Relaxed structures: Fm-3m NaCl(100) on P63/mmc MnTe(10-10)

5 cells of NaCl(100) on 3 of MnTe(10-10), with [011] along [1-210]; the film is strained by +4.8% and +0.4% in the plane and −0.9% along its normal. The learned potential PET-MAD placed the film on the substrate, for up to three pairs of terminations. DFT then relaxed up to 6 Å on each side of the interface, with the rest of the substrate held and the rest of the film rigid, and the same atoms of each slab alone.

The interface (35 Cl, 42 Mn, 35 Na and 42 Te atoms), relaxed in r2SCAN+rVV10:
154
Lattice="4.1127 0 0 0 19.7142 0 0 0 57.6" pbc="T T F"
Te 2.064 1.645 6.849
Te 2.064 8.217 6.849
Te 2.064 14.788 6.849
Mn 0.005 0.162 8.246
Mn 0.006 3.128 8.249
Mn 0.005 6.733 8.246
Mn 0.006 9.7 8.249
Mn 0.005 13.304 8.246
Mn 0.006 16.271 8.249
Te 2.06 4.931 9.313
Te 2.06 11.502 9.313
Te 2.06 18.073 9.313
Te 0 1.643 10.712
Te 0 8.214 10.712
Te 0 14.786 10.712
Mn 2.054 3.305 11.87
Mn 2.055 6.56 11.873
Mn 2.054 9.876 11.87
Mn 2.055 13.131 11.873
Mn 2.054 16.448 11.87
Mn 2.055 19.703 11.873
Te 0 4.928 13.118
Te 0 11.5 13.118
Te 0 18.071 13.118
Te 2.056 1.643 14.305
Te 2.056 8.214 14.305
Te 2.056 14.786 14.305
Mn 0 0 15.492
Mn 0 3.286 15.492
Mn 0 6.571 15.492
Mn 0 9.857 15.492
Mn 0 13.143 15.492
Mn 0 16.428 15.492
Te 2.056 4.928 16.68
Te 2.056 11.5 16.68
Te 2.056 18.071 16.68
Te 0 1.643 17.867
Te 0 8.214 17.867
Te 0 14.786 17.867
Mn 2.056 0 19.054
Mn 2.056 3.286 19.054
Mn 2.056 6.571 19.054
Mn 2.056 9.857 19.054
Mn 2.056 13.143 19.054
Mn 2.056 16.428 19.054
Te 0 4.928 20.241
Te 0 11.5 20.241
Te 0 18.071 20.241
Te 2.056 1.643 21.428
Te 2.056 8.214 21.428
Te 2.056 14.786 21.428
Mn 0 0 22.616
Mn 0 3.286 22.616
Mn 0 6.571 22.616
Mn 0 9.857 22.616
Mn 0 13.143 22.616
Mn 0 16.428 22.616
Te 2.056 4.928 23.803
Te 2.056 11.5 23.803
Te 2.056 18.071 23.803
Te 0 1.643 24.99
Te 0 8.214 24.99
Te 0 14.786 24.99
Mn 2.054 0.033 26.219
Mn 2.054 3.252 26.218
Mn 2.054 6.601 26.216
Mn 2.054 9.832 26.213
Mn 2.054 13.18 26.221
Mn 2.054 16.399 26.216
Te 4.108 4.922 27.313
Te 4.108 11.511 27.313
Te 4.108 18.072 27.309
Te 2.048 1.636 28.731
Te 2.048 8.22 28.718
Te 2.049 14.797 28.73
Mn 4.098 3.458 29.736
Mn 4.098 6.39 29.711
Mn 4.099 10.05 29.713
Mn 4.1 12.978 29.736
Mn 4.099 16.617 29.721
Mn 4.098 19.528 29.719
Te 2.039 4.938 31.012
Te 2.04 11.5 31.017
Te 2.039 18.072 31.041
Cl 4.081 2.331 33.997
Cl 4.077 14.233 33.99
Na 2.024 0.361 34.204
Na 2.026 4.339 34.203
Cl 4.081 6.352 34.174
Cl 4.08 10.219 34.19
Na 2.023 12.228 34.2
Na 2.021 16.206 34.199
Na 2.024 8.287 34.27
Cl 4.08 18.144 34.271
Cl 2.017 0.421 36.944
Na 4.073 2.36 36.878
Cl 2.016 4.324 36.924
Na 4.07 6.317 36.932
Na 4.068 10.258 36.938
Cl 2.015 12.251 36.925
Na 4.072 14.212 36.877
Cl 2.016 16.152 36.942
Cl 2.013 8.286 36.98
Na 4.073 18.143 36.968
Na 2.014 0.402 39.697
Cl 4.071 2.373 39.697
Na 2.014 4.345 39.697
Cl 4.071 6.316 39.697
Na 2.014 8.287 39.697
Cl 4.071 10.259 39.697
Na 2.014 12.23 39.697
Cl 4.071 14.202 39.697
Na 2.014 16.173 39.697
Cl 4.071 18.145 39.697
Cl 2.014 0.402 42.449
Na 4.071 2.373 42.449
Cl 2.014 4.345 42.449
Na 4.071 6.316 42.449
Cl 2.014 8.287 42.449
Na 4.071 10.259 42.449
Cl 2.014 12.23 42.449
Na 4.071 14.202 42.449
Cl 2.014 16.173 42.449
Na 4.071 18.145 42.449
Na 2.014 0.402 45.2
Cl 4.071 2.373 45.2
Na 2.014 4.345 45.2
Cl 4.071 6.316 45.2
Na 2.014 8.287 45.2
Cl 4.071 10.259 45.2
Na 2.014 12.23 45.2
Cl 4.071 14.202 45.2
Na 2.014 16.173 45.2
Cl 4.071 18.145 45.2
Cl 2.013 0.4 47.942
Cl 2.013 4.343 47.942
Cl 2.013 8.286 47.942
Cl 2.013 12.229 47.942
Cl 2.013 16.172 47.942
Na 4.082 2.379 47.973
Na 4.082 6.322 47.973
Na 4.082 10.265 47.973
Na 4.082 14.208 47.973
Na 4.082 18.151 47.973
Na 2.016 0.401 50.655
Na 2.016 4.344 50.655
Na 2.016 8.287 50.655
Na 2.016 12.23 50.655
Na 2.016 16.173 50.655
Cl 4.072 2.37 50.756
Cl 4.072 6.313 50.756
Cl 4.072 10.256 50.756
Cl 4.072 14.199 50.756
Cl 4.072 18.142 50.756

The strained slab of Fm-3m NaCl(100) alone (35 Cl and 35 Na atoms), relaxed in r2SCAN+rVV10:
70
Lattice="4.1127 0 0 0 19.7142 0 0 0 30.24" pbc="T T F"
Cl 4.057 2.377 6.816
Cl 4.05 6.321 6.814
Cl 4.078 10.265 6.816
Cl 4.068 14.209 6.814
Cl 4.06 18.151 6.815
Na 2.003 0.406 6.918
Na 1.996 4.351 6.917
Na 2.03 8.295 6.916
Na 2.021 12.241 6.918
Na 2.009 16.182 6.915
Cl 2.004 0.406 9.626
Na 4.062 2.377 9.59
Cl 2.001 4.349 9.625
Na 4.06 6.32 9.589
Cl 2.008 8.292 9.625
Na 4.064 10.263 9.591
Cl 2.009 12.237 9.624
Na 4.063 14.208 9.59
Cl 2.004 16.178 9.623
Na 4.059 18.152 9.59
Na 2.005 0.41 12.366
Cl 4.061 2.382 12.366
Na 2.005 4.353 12.366
Cl 4.061 6.324 12.366
Na 2.005 8.296 12.366
Cl 4.061 10.267 12.366
Na 2.005 12.239 12.366
Cl 4.061 14.21 12.366
Na 2.005 16.181 12.366
Cl 4.061 18.153 12.366
Cl 2.005 0.41 15.118
Na 4.061 2.382 15.118
Cl 2.005 4.353 15.118
Na 4.061 6.324 15.118
Cl 2.005 8.296 15.118
Na 4.061 10.267 15.118
Cl 2.005 12.239 15.118
Na 4.061 14.21 15.118
Cl 2.005 16.181 15.118
Na 4.061 18.153 15.118
Na 2.005 0.41 17.87
Cl 4.061 2.382 17.87
Na 2.005 4.353 17.87
Cl 4.061 6.324 17.87
Na 2.005 8.296 17.87
Cl 4.061 10.267 17.87
Na 2.005 12.239 17.87
Cl 4.061 14.21 17.87
Na 2.005 16.181 17.87
Cl 4.061 18.153 17.87
Cl 2.004 0.409 20.612
Na 4.072 2.387 20.642
Cl 2.004 4.351 20.612
Na 4.072 6.33 20.642
Cl 2.004 8.294 20.612
Na 4.072 10.273 20.642
Cl 2.004 12.237 20.612
Na 4.072 14.216 20.642
Cl 2.004 16.18 20.612
Na 4.072 18.159 20.642
Na 2.007 0.409 23.325
Na 2.007 4.352 23.325
Na 2.007 8.295 23.325
Na 2.007 12.238 23.325
Na 2.007 16.181 23.325
Cl 4.062 2.379 23.426
Cl 4.062 6.322 23.426
Cl 4.062 10.264 23.426
Cl 4.062 14.207 23.426
Cl 4.062 18.15 23.426
